Relaxed structures from a DFT study of atomic F adsorbed on chlorinated α-Al2O3(0001), with 5.1 terminal Cl and 5.1 bridging OH per nm²

They can include metastable forms and reference structures, such as a clean host or a free molecule. Learned potentials proposed many of the starting structures, and made any amorphous part.

A slab (Al56Cl14FH14O84, net moment 1 μB), relaxed in r2SCAN+rVV10 with the first 49 atoms held:
169
Lattice="12.5758 0 0 -6.2879 10.891 0 0 0 29" pbc="T T F"
Cl 7.958 1.451 5
Cl 3.473 2.996 5
Cl -1.035 4.543 5
Cl 7.07 6.114 5
Cl 2.557 7.667 5
Cl -1.926 9.218 5
Cl 6.163 10.778 5.001
H 1.761 1.189 6.833
H 9.84 2.751 6.829
H 5.354 4.301 6.833
H 0.86 5.86 6.831
H -3.632 7.416 6.831
H 4.453 8.972 6.831
H -0.038 10.528 6.832
Al 7.937 1.525 7.087
Al 3.446 3.079 7.087
Al -1.046 4.635 7.087
Al 7.04 6.192 7.087
Al 2.547 7.748 7.087
Al -1.944 9.303 7.087
Al 6.141 10.86 7.087
O 1.212 1.088 7.631
O 9.296 2.645 7.631
O 4.805 4.2 7.631
O 0.312 5.756 7.629
O -4.177 7.312 7.631
O 3.905 8.868 7.629
O -0.585 10.424 7.63
O 10.987 0.624 7.8
O 3.785 1.535 7.829
O 6.496 2.179 7.801
O -0.706 3.09 7.828
O 2.005 3.735 7.8
O 7.378 4.646 7.828
O -2.487 5.291 7.801
O 2.886 6.202 7.827
O 5.598 6.847 7.8
O -1.605 7.758 7.828
O 1.106 8.403 7.801
O 6.479 9.314 7.828
O -3.385 9.959 7.801
O 1.988 10.87 7.827
Al 5.338 1.126 8.641
Al 0.847 2.682 8.64
Al 8.931 4.238 8.641
Al 4.44 5.794 8.639
Al -0.051 7.349 8.64
Al -4.543 8.906 8.641
Al 3.542 10.462 8.64
Al 2.734 0.521 8.986
Al 10.819 2.078 8.983
Al 6.326 3.633 8.986
Al 1.837 5.187 8.988
Al -2.655 6.743 8.986
Al 5.429 8.299 8.986
Al 0.939 9.854 8.986
O 4.308 0.078 9.879
O 6.747 0.545 9.913
O 9.609 0.964 9.921
O -0.184 1.634 9.873
O 2.256 2.104 9.912
O 5.118 2.519 9.924
O 7.899 3.19 9.879
O 10.336 3.66 9.908
O 0.629 4.079 9.92
O 3.409 4.747 9.882
O 5.846 5.213 9.912
O 8.71 5.632 9.923
O -1.081 6.302 9.88
O 1.359 6.772 9.918
O 4.219 7.188 9.927
O 7.002 7.856 9.879
O -3.134 8.323 9.913
O -0.269 8.743 9.927
O 2.512 9.412 9.884
O 4.949 9.879 9.91
O -4.761 10.296 9.919
Al 12.564 0.005 10.729
Al 8.071 1.562 10.731
Al 3.578 3.116 10.744
Al -0.909 4.67 10.735
Al 7.17 6.226 10.735
Al 2.684 7.78 10.745
Al -1.811 9.337 10.735
Al 5.404 1.034 11.241
Al 0.918 2.589 11.248
Al 9.001 4.143 11.242
Al 4.503 5.694 11.249
Al -4.474 8.808 11.244
Al 3.613 10.363 11.241
Al 0.022 7.249 11.25
O -0.632 3.19 12.032
O 8.364 0.066 12.063
O 11.221 0.485 12.062
O 1.091 0.944 12.077
O 3.868 1.623 12.058
O 6.734 2.041 12.069
O 9.173 2.509 12.098
O 2.238 3.598 12.078
O 4.678 4.06 12.099
O 7.461 4.733 12.057
O -2.254 5.161 12.068
O 0.192 5.626 12.112
O 2.968 6.29 12.072
O 5.834 6.709 12.068
O 8.272 7.178 12.104
O -1.518 7.849 12.062
O 1.348 8.274 12.085
O 3.782 8.739 12.117
O 6.563 9.4 12.056
O -3.147 9.821 12.069
O -0.712 10.294 12.101
Al 2.654 0.515 12.994
Al 10.762 2.077 12.984
Al 6.244 3.622 12.996
Al 1.758 5.166 13.046
Al -2.733 6.737 12.999
Al 5.361 8.287 13.001
Al 0.853 9.858 12.982
Al 8.143 1.47 13.329
Al 3.637 3.013 13.349
Al -0.85 4.575 13.329
Al 7.237 6.124 13.335
Al -1.742 9.243 13.337
Al -6.22 10.813 13.322
Al 2.754 7.686 13.351
O -4.68 10.378 14.148
O 6.997 0.407 14.182
O 9.697 1.062 14.155
O 2.471 1.942 14.174
O 5.201 2.595 14.154
O -2.013 3.525 14.17
O 0.669 4.148 14.154
O 6.077 5.072 14.175
O 8.79 5.72 14.159
O 1.594 6.642 14.199
O 4.307 7.269 14.154
O -2.896 8.191 14.186
O -0.177 8.837 14.153
O 5.208 9.75 14.183
O -0.285 1.545 14.273
O 7.771 3.052 14.356
O 3.279 4.584 14.383
O -1.214 6.174 14.36
O 6.875 7.711 14.361
O -2.098 10.827 14.363
O 2.433 9.282 14.451
Al 5.547 1.055 14.892
Al 9.128 4.173 14.892
Al 4.626 5.715 14.894
Al 0.147 7.289 14.897
Al -4.346 8.838 14.891
Al 3.786 10.426 14.876
Al 1.1 2.664 15.003
H 11.726 1.447 15.058
H 7.215 2.951 15.148
H 2.798 4.321 15.222
H -1.771 6.072 15.151
H 6.341 7.571 15.164
H 1.805 9.196 15.188
H -2.653 10.719 15.154
F 1.956 3.424 16.291
Cl 5.588 1.135 16.984
Cl 9.135 4.237 16.984
Cl 4.759 5.912 16.976
Cl 0.14 7.424 16.987
Cl -4.352 8.938 16.982
Cl 4.154 10.788 16.987
Cl 0.023 1.762 17.122

A slab (Al56Cl14FH14O84, net moment 1 μB), relaxed in r2SCAN+rVV10 with the first 49 atoms held:
169
Lattice="12.5758 0 0 -6.2879 10.891 0 0 0 29" pbc="T T F"
Cl 7.958 1.451 5
Cl 3.473 2.996 5
Cl -1.035 4.543 5
Cl 7.07 6.114 5
Cl 2.557 7.667 5
Cl -1.926 9.218 5
Cl 6.163 10.778 5.001
H 1.761 1.189 6.833
H 9.84 2.751 6.829
H 5.354 4.301 6.833
H 0.86 5.86 6.831
H -3.632 7.416 6.831
H 4.453 8.972 6.831
H -0.038 10.528 6.832
Al 7.937 1.525 7.087
Al 3.446 3.079 7.087
Al -1.046 4.635 7.087
Al 7.04 6.192 7.087
Al 2.547 7.748 7.087
Al -1.944 9.303 7.087
Al 6.141 10.86 7.087
O 1.212 1.088 7.631
O 9.296 2.645 7.631
O 4.805 4.2 7.631
O 0.312 5.756 7.629
O -4.177 7.312 7.631
O 3.905 8.868 7.629
O -0.585 10.424 7.63
O 10.987 0.624 7.8
O 3.785 1.535 7.829
O 6.496 2.179 7.801
O -0.706 3.09 7.828
O 2.005 3.735 7.8
O 7.378 4.646 7.828
O -2.487 5.291 7.801
O 2.886 6.202 7.827
O 5.598 6.847 7.8
O -1.605 7.758 7.828
O 1.106 8.403 7.801
O 6.479 9.314 7.828
O -3.385 9.959 7.801
O 1.988 10.87 7.827
Al 5.338 1.126 8.641
Al 0.847 2.682 8.64
Al 8.931 4.238 8.641
Al 4.44 5.794 8.639
Al -0.051 7.349 8.64
Al -4.543 8.906 8.641
Al 3.542 10.462 8.64
Al 2.736 0.519 8.987
Al 10.82 2.076 8.985
Al 6.327 3.632 8.987
Al 1.836 5.188 8.984
Al -2.656 6.745 8.986
Al 5.429 8.3 8.986
Al 0.937 9.854 8.987
O 4.311 0.078 9.881
O 6.751 0.545 9.92
O 9.61 0.965 9.926
O -0.185 1.633 9.88
O 2.256 2.102 9.91
O 5.122 2.519 9.924
O 7.902 3.188 9.885
O 10.337 3.655 9.916
O 0.627 4.075 9.92
O 3.409 4.745 9.876
O 5.848 5.215 9.911
O 8.71 5.63 9.923
O -1.084 6.302 9.878
O 1.354 6.768 9.906
O 4.218 7.188 9.919
O 7 7.86 9.878
O -3.136 8.326 9.912
O -0.273 8.744 9.92
O 2.51 9.418 9.882
O 4.951 9.884 9.913
O -4.762 10.299 9.923
Al 12.566 0.003 10.739
Al 8.075 1.558 10.736
Al 3.581 3.116 10.733
Al -0.911 4.674 10.734
Al 7.172 6.229 10.733
Al 2.677 7.782 10.734
Al -1.809 9.336 10.74
Al 5.408 1.023 11.25
Al 0.919 2.586 11.24
Al 9 4.14 11.25
Al 4.506 5.703 11.242
Al 0.016 7.254 11.244
Al -4.476 8.811 11.245
Al 3.611 10.357 11.249
O -0.622 3.184 12.049
O 8.37 0.078 12.081
O 11.212 0.487 12.079
O 1.085 0.952 12.091
O 3.869 1.625 12.055
O 6.733 2.051 12.076
O 9.175 2.501 12.127
O 2.239 3.601 12.067
O 4.674 4.07 12.096
O 7.457 4.73 12.055
O -2.251 5.152 12.067
O 0.184 5.622 12.099
O 2.965 6.29 12.052
O 5.834 6.712 12.066
O 8.27 7.179 12.095
O -1.525 7.848 12.056
O 1.338 8.265 12.056
O 3.79 8.729 12.091
O 6.559 9.407 12.062
O -3.148 9.826 12.068
O -0.702 10.289 12.113
Al 2.656 0.514 12.995
Al 10.774 2.072 12.986
Al 6.236 3.638 12.993
Al 1.755 5.184 13.003
Al -2.734 6.739 12.999
Al 5.351 8.296 13.01
Al 0.873 9.833 13.04
Al 8.095 1.476 13.335
Al 3.642 3.023 13.332
Al -0.852 4.577 13.335
Al 7.235 6.134 13.329
Al 2.748 7.689 13.324
Al -1.743 9.244 13.341
Al -6.237 10.802 13.346
O 9.68 0.928 14.139
O 5.199 2.614 14.148
O 0.699 4.164 14.15
O 8.786 5.716 14.128
O 4.299 7.27 14.145
O 6.964 0.422 14.194
O 2.489 1.968 14.171
O -2.016 3.503 14.174
O 6.082 5.078 14.176
O 1.587 6.64 14.178
O -2.907 8.192 14.177
O -0.205 8.819 14.166
O 5.204 9.748 14.213
O -4.679 10.389 14.152
O -0.311 1.514 14.311
O 2.352 9.29 14.268
O 7.805 3.036 14.41
O 3.277 4.611 14.354
O -1.222 6.158 14.353
O 6.875 7.718 14.359
O -2.112 10.836 14.366
Al 5.523 1.074 14.907
Al 1.044 2.617 14.883
Al 9.141 4.201 14.908
Al 4.639 5.732 14.9
Al 0.143 7.278 14.908
Al -4.346 8.845 14.897
H 11.715 1.396 15.134
H 1.932 9.082 15.123
Al 3.78 10.244 15.09
H 7.232 2.933 15.19
H 2.744 4.492 15.161
H -1.744 6.047 15.17
H 6.33 7.611 15.159
H -2.671 10.728 15.156
F 3.482 9.304 16.445
Cl 10.273 1.229 16.465
Cl 5.547 1.206 16.991
Cl 1.104 2.716 16.97
Cl 9.206 4.522 16.974
Cl 4.656 5.774 16.984
Cl 0.071 7.29 16.992
Cl -4.354 8.951 16.983

A slab (Al56Cl14FH14O84, net moment 1 μB), relaxed in r2SCAN+rVV10 with the first 49 atoms held:
169
Lattice="12.5758 0 0 -6.2879 10.891 0 0 0 29" pbc="T T F"
Cl 7.958 1.451 5
Cl 3.473 2.996 5
Cl -1.035 4.543 5
Cl 7.07 6.114 5
Cl 2.557 7.667 5
Cl -1.926 9.218 5
Cl 6.163 10.778 5.001
H 1.761 1.189 6.833
H 9.84 2.751 6.829
H 5.354 4.301 6.833
H 0.86 5.86 6.831
H -3.632 7.416 6.831
H 4.453 8.972 6.831
H -0.038 10.528 6.832
Al 7.937 1.525 7.087
Al 3.446 3.079 7.087
Al -1.046 4.635 7.087
Al 7.04 6.192 7.087
Al 2.547 7.748 7.087
Al -1.944 9.303 7.087
Al 6.141 10.86 7.087
O 1.212 1.088 7.631
O 9.296 2.645 7.631
O 4.805 4.2 7.631
O 0.312 5.756 7.629
O -4.177 7.312 7.631
O 3.905 8.868 7.629
O -0.585 10.424 7.63
O 10.987 0.624 7.8
O 3.785 1.535 7.829
O 6.496 2.179 7.801
O -0.706 3.09 7.828
O 2.005 3.735 7.8
O 7.378 4.646 7.828
O -2.487 5.291 7.801
O 2.886 6.202 7.827
O 5.598 6.847 7.8
O -1.605 7.758 7.828
O 1.106 8.403 7.801
O 6.479 9.314 7.828
O -3.385 9.959 7.801
O 1.988 10.87 7.827
Al 5.338 1.126 8.641
Al 0.847 2.682 8.64
Al 8.931 4.238 8.641
Al 4.44 5.794 8.639
Al -0.051 7.349 8.64
Al -4.543 8.906 8.641
Al 3.542 10.462 8.64
Al 2.735 0.52 8.989
Al 10.819 2.075 8.986
Al 6.327 3.631 8.986
Al 1.838 5.186 8.986
Al -2.656 6.745 8.985
Al 5.429 8.301 8.984
Al 0.936 9.856 8.985
O 4.307 0.08 9.883
O 6.744 0.545 9.912
O 9.608 0.965 9.922
O -0.182 1.635 9.881
O 2.257 2.105 9.919
O 5.118 2.52 9.928
O 7.901 3.189 9.879
O 10.34 3.656 9.913
O 0.63 4.076 9.927
O 3.41 4.744 9.884
O 5.847 5.212 9.911
O 8.713 5.629 9.919
O -1.082 6.301 9.879
O 1.358 6.768 9.912
O 4.219 7.187 9.921
O 7.002 7.858 9.874
O -3.134 8.328 9.912
O -0.272 8.742 9.924
O 2.509 9.414 9.878
O 4.946 9.884 9.908
O -4.761 10.302 9.921
Al 12.565 0.002 10.735
Al 8.068 1.558 10.735
Al 3.582 3.112 10.746
Al -0.913 4.67 10.735
Al 7.175 6.228 10.728
Al 2.682 7.785 10.731
Al -1.811 9.34 10.743
Al 9 4.14 11.244
Al 4.511 5.695 11.241
Al 0.014 7.257 11.24
Al -4.471 8.812 11.248
Al 3.611 10.366 11.242
Al 5.401 1.027 11.25
Al 0.92 2.581 11.251
O 6.554 9.414 12.032
O 8.36 0.065 12.057
O 11.22 0.493 12.068
O 1.091 0.958 12.113
O 3.866 1.623 12.073
O 6.733 2.041 12.068
O 9.171 2.51 12.104
O -0.62 3.182 12.062
O 2.247 3.607 12.086
O 4.68 4.072 12.117
O 7.461 4.732 12.056
O -2.249 5.153 12.069
O 0.185 5.627 12.101
O 2.974 6.289 12.062
O 5.832 6.709 12.061
O 8.277 7.168 12.077
O -1.522 7.846 12.058
O 1.344 8.264 12.068
O 3.784 8.732 12.097
O -3.152 9.821 12.079
O -0.712 10.284 12.099
Al 2.657 0.499 13.047
Al 10.742 2.069 12.999
Al 6.259 3.619 13.001
Al 1.75 5.191 12.981
Al -2.736 6.739 12.993
Al 5.372 8.3 12.984
Al 0.854 9.845 12.995
Al 8.136 1.457 13.335
Al -0.844 4.575 13.337
Al 7.254 6.145 13.321
Al 2.754 7.693 13.328
Al -1.753 9.237 13.349
Al 6.337 10.799 13.33
Al 3.652 3.019 13.352
O 8.794 5.711 14.148
O 6.976 0.404 14.176
O 9.688 1.052 14.159
O 2.493 1.975 14.199
O 5.205 2.602 14.155
O -1.998 3.523 14.186
O 0.721 4.17 14.153
O 6.107 5.083 14.182
O 1.607 6.63 14.181
O 4.307 7.285 14.154
O -2.918 8.165 14.174
O -0.189 8.819 14.154
O 5.173 9.749 14.171
O -4.721 10.372 14.155
O 6.901 7.768 14.272
O -0.316 1.506 14.36
O 7.774 3.043 14.361
O -1.2 6.16 14.363
O 2.381 9.275 14.356
O -2.11 10.808 14.382
O 3.333 4.615 14.455
Al 5.525 1.048 14.894
Al 1.045 2.622 14.897
Al 9.128 4.17 14.891
Al 4.686 5.76 14.877
Al 0.158 7.279 14.892
Al 3.738 10.397 14.891
Al -4.29 8.887 15.004
H 6.336 7.668 15.057
H 1.826 9.174 15.148
H 11.703 1.404 15.152
H 7.239 2.904 15.164
H 2.703 4.529 15.189
H -1.756 6.053 15.153
H -2.592 10.545 15.221
F -3.427 9.649 16.291
Cl 5.655 1.244 16.976
Cl 1.037 2.756 16.987
Cl 9.121 4.273 16.982
Cl 5.065 6.136 16.986
Cl 0.199 7.358 16.983
Cl 3.744 10.46 16.984
Cl 7.226 8.007 17.114

A slab (Al56Cl14FH14O84, net moment 1 μB), relaxed in r2SCAN+rVV10 with the first 49 atoms held:
169
Lattice="12.5758 0 0 -6.2879 10.891 0 0 0 29" pbc="T T F"
Cl 7.958 1.451 5
Cl 3.473 2.996 5
Cl -1.035 4.543 5
Cl 7.07 6.114 5
Cl 2.557 7.667 5
Cl -1.926 9.218 5
Cl 6.163 10.778 5.001
H 1.761 1.189 6.833
H 9.84 2.751 6.829
H 5.354 4.301 6.833
H 0.86 5.86 6.831
H -3.632 7.416 6.831
H 4.453 8.972 6.831
H -0.038 10.528 6.832
Al 7.937 1.525 7.087
Al 3.446 3.079 7.087
Al -1.046 4.635 7.087
Al 7.04 6.192 7.087
Al 2.547 7.748 7.087
Al -1.944 9.303 7.087
Al 6.141 10.86 7.087
O 1.212 1.088 7.631
O 9.296 2.645 7.631
O 4.805 4.2 7.631
O 0.312 5.756 7.629
O -4.177 7.312 7.631
O 3.905 8.868 7.629
O -0.585 10.424 7.63
O 10.987 0.624 7.8
O 3.785 1.535 7.829
O 6.496 2.179 7.801
O -0.706 3.09 7.828
O 2.005 3.735 7.8
O 7.378 4.646 7.828
O -2.487 5.291 7.801
O 2.886 6.202 7.827
O 5.598 6.847 7.8
O -1.605 7.758 7.828
O 1.106 8.403 7.801
O 6.479 9.314 7.828
O -3.385 9.959 7.801
O 1.988 10.87 7.827
Al 5.338 1.126 8.641
Al 0.847 2.682 8.64
Al 8.931 4.238 8.641
Al 4.44 5.794 8.639
Al -0.051 7.349 8.64
Al -4.543 8.906 8.641
Al 3.542 10.462 8.64
Al 2.734 0.52 8.987
Al 10.818 2.076 8.986
Al 6.329 3.631 8.988
Al 1.836 5.188 8.985
Al -2.656 6.744 8.986
Al 5.429 8.3 8.986
Al 0.938 9.856 8.986
O 4.308 0.079 9.88
O 6.747 0.546 9.913
O 9.611 0.965 9.924
O -0.185 1.635 9.881
O 2.255 2.103 9.911
O 5.119 2.52 9.923
O 7.902 3.189 9.883
O 10.34 3.657 9.914
O 0.627 4.075 9.923
O 3.409 4.746 9.879
O 5.849 5.215 9.913
O 8.711 5.632 9.923
O -1.082 6.301 9.879
O 1.356 6.768 9.908
O 4.22 7.188 9.921
O 7.001 7.859 9.881
O -3.136 8.326 9.912
O -0.273 8.743 9.921
O 2.512 9.415 9.878
O 4.951 9.883 9.913
O -4.765 10.299 9.924
Al 12.561 0.005 10.739
Al 8.073 1.557 10.743
Al 3.58 3.115 10.733
Al -0.913 4.67 10.736
Al 7.174 6.227 10.737
Al 2.68 7.784 10.731
Al -1.81 9.338 10.736
Al 5.411 1.028 11.246
Al 0.913 2.585 11.242
Al 9.002 4.137 11.249
Al 4.512 5.7 11.243
Al 0.016 7.254 11.241
Al -4.476 8.81 11.245
Al 3.612 10.367 11.247
O 8.361 0.072 12.059
O 11.221 0.486 12.077
O 1.093 0.953 12.096
O 3.87 1.625 12.058
O 6.733 2.046 12.071
O 9.177 2.509 12.116
O -0.621 3.181 12.066
O 2.238 3.599 12.071
O 4.681 4.068 12.101
O 7.462 4.737 12.059
O -2.251 5.157 12.069
O 0.188 5.623 12.1
O 2.971 6.292 12.054
O 5.833 6.713 12.072
O 8.272 7.18 12.102
O -1.523 7.848 12.056
O 1.34 8.264 12.058
O 3.787 8.734 12.099
O 6.561 9.404 12.067
O -3.149 9.823 12.067
O -0.707 10.289 12.104
Al 2.661 0.51 12.995
Al 10.75 2.064 13.034
Al 6.255 3.626 13.001
Al 1.761 5.186 12.992
Al -2.732 6.739 13
Al 5.351 8.298 13.01
Al 0.869 9.844 13.008
Al 8.142 1.463 13.344
Al 3.653 3.022 13.329
Al -0.85 4.582 13.332
Al 7.24 6.135 13.335
Al 2.748 7.689 13.326
Al -1.74 9.243 13.334
Al -6.236 10.803 13.339
O 6.978 0.416 14.185
O 9.683 1.051 14.183
O 2.5 1.971 14.184
O 5.2 2.612 14.155
O -1.999 3.535 14.193
O 0.707 4.176 14.163
O 6.083 5.085 14.184
O 8.791 5.722 14.153
O 1.593 6.638 14.178
O 4.298 7.279 14.159
O -2.901 8.195 14.179
O -0.194 8.829 14.158
O 5.185 9.758 14.211
O -4.68 10.393 14.157
O -0.307 1.507 14.321
O 3.279 4.617 14.34
O -1.212 6.173 14.347
O 2.367 9.281 14.294
O 7.772 3.061 14.359
O 6.875 7.728 14.358
O -2.109 10.836 14.35
Al 1.037 2.613 14.839
Al 5.536 1.066 14.896
Al 9.131 4.182 14.904
Al 4.638 5.733 14.893
Al 0.151 7.287 14.896
Al -4.34 8.848 14.897
Al 3.725 10.392 14.91
H 2.728 4.525 15.135
H 1.88 9.173 15.13
H -0.768 1.329 15.201
H 7.226 2.956 15.158
H -1.752 6.066 15.15
H 6.333 7.62 15.159
H -2.648 10.723 15.153
F 3.349 10.156 16.511
Cl 5.487 1.148 16.984
Cl 1.1 2.712 16.983
Cl 9.094 4.292 16.99
Cl 4.584 5.773 16.983
Cl 0.11 7.31 16.985
Cl -4.339 8.934 16.985
Cl 11.534 1.07 17.121
